Relaxed surfaces of ZnCN2 (I-42d)

Miller indices refer to the conventional cell with roughly a = 4.1 Å, c = 7.1 Å. A slab's termination, or an adsorbate's site, needn't be the most stable one. Unless it was free, the lattice is the bulk crystal's, which may come from another functional.

A (116) slab (20 C, 40 N and 20 Zn atoms), relaxed in r2SCAN with the first 30 atoms held:
80
Lattice="6.0214 0 0 0 9.6427 0 0 0 24.4839" pbc="T T F"
Zn 1.505 1.547 10.822
C 4.516 1.547 10.822
Zn 0 6.368 10.822
C 3.011 6.368 10.822
N 1.216 3.524 10.985
N 0.29 8.345 10.985
N 4.806 2.981 11.188
N 2.721 7.802 11.188
C 0 3.548 11.877
Zn 3.011 3.548 11.877
C 1.505 8.369 11.877
Zn 4.516 8.369 11.877
N 4.226 0.704 12.039
N 3.3 5.525 12.039
N 1.795 0.161 12.242
N 5.732 4.982 12.242
Zn 0 0.728 12.931
C 3.011 0.728 12.931
Zn 1.505 5.549 12.931
C 4.516 5.549 12.931
N 0.29 2.705 13.093
N 1.216 7.526 13.093
N 2.721 2.162 13.296
N 4.806 6.984 13.296
C 1.505 2.729 13.986
Zn 4.516 2.729 13.986
C 0 7.551 13.986
Zn 3.011 7.551 13.986
N 4.226 4.706 14.148
N 3.3 9.528 14.148
N 0.156 1.008 6.795
N 5.225 4.684 6.936
Zn 5.522 2.811 7.084
C 0.974 0.387 7.477
Zn 3.4 5.179 7.467
Zn 4.434 0.256 7.62
N 3.666 2.047 7.666
N 3.49 7.121 7.8
C 5.878 5.218 7.959
N 1.693 9.321 8.145
N 5.84 6.578 8.287
Zn 1.64 7.192 8.353
C 4.526 7.114 8.739
C 3.23 2.451 8.806
N 0.422 4.267 8.845
N 2.805 3.817 8.986
N 4.836 8.638 9.123
Zn 2.91 9.206 9.667
Zn 4.607 4.341 9.794
C 1.532 4.4 9.78
N 3.285 1.569 9.971
N 4.243 6.339 10.018
N 1.811 5.814 10.133
C 5.69 9.184 10.061
N 5.711 0.908 10.197
N 5.739 8.976 14.298
N 1.777 4.202 14.446
C 3.022 4.849 14.902
Zn 1.504 0.015 14.966
C 4.528 9.534 14.98
N 1.253 1.967 15.232
N 0.255 6.793 15.187
N 4.862 1.296 15.316
Zn 6.009 4.738 15.329
C 0.075 1.573 15.924
N 3.035 5.595 15.945
N 1.958 8.134 16.123
N 4.23 8.655 16.195
C 0.968 7.238 16.34
Zn 4.651 6.681 16.461
C 2.961 8.817 16.828
N 5.18 3.978 17.021
N 0.246 1.364 17.207
N 0.599 6.613 17.444
C 4.098 3.73 17.466
Zn 1.836 5.145 17.547
Zn 2.054 1.819 17.63
Zn 4.725 0.486 17.719
N 2.879 9.637 17.844
N 2.938 3.525 17.946

A (116) slab (20 C, 40 N and 20 Zn atoms), relaxed in r2SCAN with the first 32 atoms held:
80
Lattice="6.0214 0 0 0 9.6427 0 0 0 25.5382" pbc="T T F"
Zn 1.505 3.184 11.188
C 4.516 3.184 11.188
Zn 0 8.005 11.188
C 3.011 8.005 11.188
N 0.29 0.34 11.35
N 1.216 5.161 11.35
N 4.806 4.618 11.553
N 2.721 9.44 11.553
C 1.505 0.364 12.242
Zn 4.516 0.364 12.242
C 0 5.185 12.242
Zn 3.011 5.185 12.242
N 4.226 2.341 12.404
N 3.3 7.162 12.404
N 1.795 1.798 12.607
N 5.732 6.62 12.607
Zn 0 2.365 13.296
C 3.011 2.365 13.296
Zn 1.505 7.187 13.296
C 4.516 7.187 13.296
N 0.29 4.342 13.458
N 1.216 9.164 13.458
N 2.721 3.8 13.661
N 4.806 8.621 13.661
C 1.505 4.367 14.351
Zn 4.516 4.367 14.351
C 0 9.188 14.351
Zn 3.011 9.188 14.351
N 3.3 1.522 14.513
N 4.226 6.344 14.513
N 5.732 0.98 14.716
N 1.795 5.801 14.716
Zn 1.286 2.424 5.722
N 0.826 7.688 6.027
N 0.215 6.804 6.237
N 2.466 1.656 7.194
Zn 2.582 9.434 7.236
N 0.171 2.338 7.327
Zn 4.434 1.709 7.639
Zn 3.496 6.119 7.753
N 3.574 7.971 7.848
C 1.4 2.171 8.11
N 4.011 4.339 8.213
N 1.711 3.552 8.581
Zn 5.837 3.937 8.558
N 4.347 0.221 9
C 4.046 8.598 8.974
C 2.92 4.051 9.164
N 1.181 1.18 9.276
N 2.591 5.501 9.546
Zn 4.538 5.901 10.043
Zn 3.027 1.114 10.079
N 4.188 7.866 10.24
C 0.301 1.361 10.277
N 3.309 3.142 10.32
N 5.7 2.609 10.421
C 1.779 6.039 10.45
N 1.768 7.392 10.614
Zn 0.055 6.444 15.343
C 4.533 1.491 15.416
C 3.011 6.373 15.434
Zn 1.458 1.563 15.482
N 1.055 3.467 15.472
N 0.307 8.374 15.595
N 2.769 7.825 15.772
N 4.739 2.861 15.988
C 5.821 3.658 16.074
N 4.083 0.628 16.506
N 3.46 5.458 16.493
C 1.57 8.387 16.479
Zn 4.56 8.423 16.698
N 5.754 4.798 16.818
N 1.76 0.167 16.986
C 2.838 0.954 16.96
C 4.676 5.665 17.047
Zn 2.789 3.126 17.31
N 5.125 6.801 17.65
N 1.415 7.555 17.669
C 0.477 6.78 18.059
Zn 1.469 4.977 18.25

A (114) slab (14 C, 28 N and 14 Zn atoms), relaxed in r2SCAN with the first 24 atoms held:
56
Lattice="6.0214 0 0 3.0107 6.9037 0 0 0 23.7961" pbc="T T F"
N 1.216 0.518 9.915
Zn 4.516 5.443 10.057
C 7.527 5.443 10.057
N 4.806 0.012 10.199
N 3.3 2.657 10.652
Zn 3.011 0.678 10.793
C 6.021 0.678 10.793
N 5.732 2.151 10.935
N 7.237 4.795 11.388
Zn 1.505 2.817 11.53
C 4.516 2.817 11.53
N 4.806 4.29 11.672
N 0.29 0.031 12.124
Zn 3.011 4.956 12.266
C 6.021 4.956 12.266
N 5.732 6.429 12.408
N 4.226 2.17 12.861
C 1.505 0.191 13.003
Zn 4.516 0.191 13.003
N 1.795 1.664 13.144
N 6.311 4.308 13.597
C 3.011 2.33 13.739
Zn 6.021 2.33 13.739
N 2.721 3.803 13.881
N 3.525 4.252 6.11
Zn 2.924 6.073 6.513
C 4.253 3.617 6.872
N 7.04 5.563 6.922
Zn 1.77 3.837 7.175
N 4.898 2.923 7.637
N 0.288 0.537 7.72
N 2.605 0.224 7.915
C 6.31 5.945 7.943
Zn 4.472 1.053 8.343
C 1.308 0.468 8.505
N 2.022 2.756 8.704
Zn 6.101 3.189 9.171
N 6.312 5.221 9.203
C 2.73 3.42 9.573
N 2.753 4.798 9.597
N 4.273 6.594 14.315
Zn 4.409 4.658 14.409
C 7.494 4.41 14.506
N 7.675 5.875 14.737
N 3.286 1.657 15.083
Zn 5.895 6.527 15.412
N 7.045 3.556 15.636
Zn 1.33 1.571 15.71
C 4.494 1.96 15.714
N 5.451 1.052 15.795
C 8.289 6.449 15.862
N 4.7 3.222 16.185
C 5.925 3.998 16.289
N 5.697 5.16 16.838
N 8.619 6.039 16.993
Zn 3.796 4.715 17.177
